Relaxed surfaces of YC2 (I4/mmm)

Miller indices refer to the conventional cell with roughly a = 3.7 Å, c = 6.2 Å. A slab's termination, or an adsorbate's site, needn't be the most stable one. Unless it was free, the lattice is the bulk crystal's, which may come from another functional.

A (110) slab (8 C and 4 Y atoms), relaxed in RPBE:
12
Lattice="4.0731 0 0 -0.6824 4.0155 0 0 0 23.1833" pbc="T T F"
C 2.19 1.59 7.575
C 1.2 2.426 7.575
Y 0 0 7.803
C 3.57 0.425 10.277
Y 1.695 2.008 10.315
C -0.179 3.591 10.277
Y 0 0 12.868
C 2.198 1.583 12.906
C 1.192 2.433 12.906
Y 1.695 2.008 15.38
C 3.578 0.418 15.608
C -0.187 3.598 15.608

A (110) slab with O added as an adsorbate (24 C, 1 O and 12 Y atoms), relaxed in RPBE with the first 18 atoms held:
37
Lattice="-4.7555 4.0155 0 -2.7082 -8.031 0 0 0 23.1833" pbc="T T F"
C -5.273 -2.426 6.325
C -1.2 -2.426 6.325
C -6.263 -1.59 6.325
C -2.19 -1.59 6.325
C -1.883 1.59 6.325
C -2.873 2.426 6.325
Y -3.391 -4.015 6.553
Y -4.073 0 6.553
Y 0 0 6.553
C -2.888 -4.44 9.027
C -3.894 -3.591 9.027
C -3.57 -0.425 9.027
C -4.576 0.425 9.027
C -0.503 0.425 9.027
C -4.252 3.591 9.027
Y -5.768 -2.008 9.065
Y -1.695 -2.008 9.065
Y -2.378 2.008 9.065
Y -7.458 -4.001 11.576
Y -3.397 -4.03 11.576
C -5.571 -5.609 11.74
C -5.283 -2.422 11.74
C -1.18 -2.421 11.657
C -6.267 -1.586 11.681
C -2.21 -1.595 11.657
Y -4.073 0 11.735
C -1.879 1.586 11.681
C -3.516 -3.77 14.089
Y -1.695 -2.008 14.116
C -4.63 3.77 14.089
C -2.587 -4.614 14.335
C -0.803 0.599 14.335
C -3.63 -0.464 14.468
C -4.516 0.464 14.468
Y -5.304 -5.657 14.633
Y -5.55 -2.374 14.633
O -5.427 -4.015 15.914

A (110) slab with O added as an adsorbate (24 C, 1 O and 12 Y atoms), relaxed in RPBE with the first 18 atoms held:
37
Lattice="-4.7555 4.0155 0 -2.7082 -8.031 0 0 0 23.1833" pbc="T T F"
C -5.273 -2.426 6.325
C -1.2 -2.426 6.325
C -6.263 -1.59 6.325
C -2.19 -1.59 6.325
C -1.883 1.59 6.325
C -2.873 2.426 6.325
Y -3.391 -4.015 6.553
Y -4.073 0 6.553
Y 0 0 6.553
C -2.888 -4.44 9.027
C -3.894 -3.591 9.027
C -3.57 -0.425 9.027
C -4.576 0.425 9.027
C -0.503 0.425 9.027
C -4.252 3.591 9.027
Y -5.768 -2.008 9.065
Y -1.695 -2.008 9.065
Y -2.378 2.008 9.065
C -4.509 -6.472 11.641
C -5.522 -5.639 11.619
Y -3.425 -3.955 11.626
Y -3.987 -0.024 11.611
Y -4.716 3.941 11.625
C -1.137 -2.465 11.718
C -5.306 -2.385 11.68
C -2.138 -1.622 11.652
C -6.301 -1.54 11.756
Y -4.778 -6.046 14.136
C -3.698 -3.721 14.175
Y -1.498 -2.394 14.249
Y -5.521 -2.225 14.223
C -4.158 0.243 14.19
C -0.327 0.237 14.328
C -3.222 -0.608 14.379
C -4.106 3.423 14.385
C -2.888 -4.654 14.776
O -1.726 -4.435 15.45

A (110) slab (24 C and 12 Y atoms), relaxed in RPBE with the first 18 atoms held:
36
Lattice="-4.7555 4.0155 0 -2.7082 -8.031 0 0 0 23.1833" pbc="T T F"
C -5.273 -2.426 6.325
C -1.2 -2.426 6.325
C -6.263 -1.59 6.325
C -2.19 -1.59 6.325
C -1.883 1.59 6.325
C -2.873 2.426 6.325
Y -3.391 -4.015 6.553
Y -4.073 0 6.553
Y 0 0 6.553
C -2.888 -4.44 9.027
C -3.894 -3.591 9.027
C -3.57 -0.425 9.027
C -4.576 0.425 9.027
C -0.503 0.425 9.027
C -4.252 3.591 9.027
Y -5.768 -2.008 9.065
Y -1.695 -2.008 9.065
Y -2.378 2.008 9.065
Y -3.39 -4.016 11.628
Y -4.073 0 11.628
Y 0 0 11.628
C -5.265 -2.432 11.661
C -1.192 -2.432 11.66
C -6.272 -1.584 11.66
C -2.199 -1.583 11.66
C -1.875 1.584 11.66
C -2.881 2.432 11.661
Y -5.768 -2.008 14.136
Y -1.695 -2.008 14.136
Y -2.378 2.008 14.136
C -2.895 -4.434 14.362
C -3.885 -3.599 14.361
C -3.579 -0.418 14.362
C -4.568 0.418 14.362
C -0.495 0.419 14.362
C -4.261 3.599 14.361
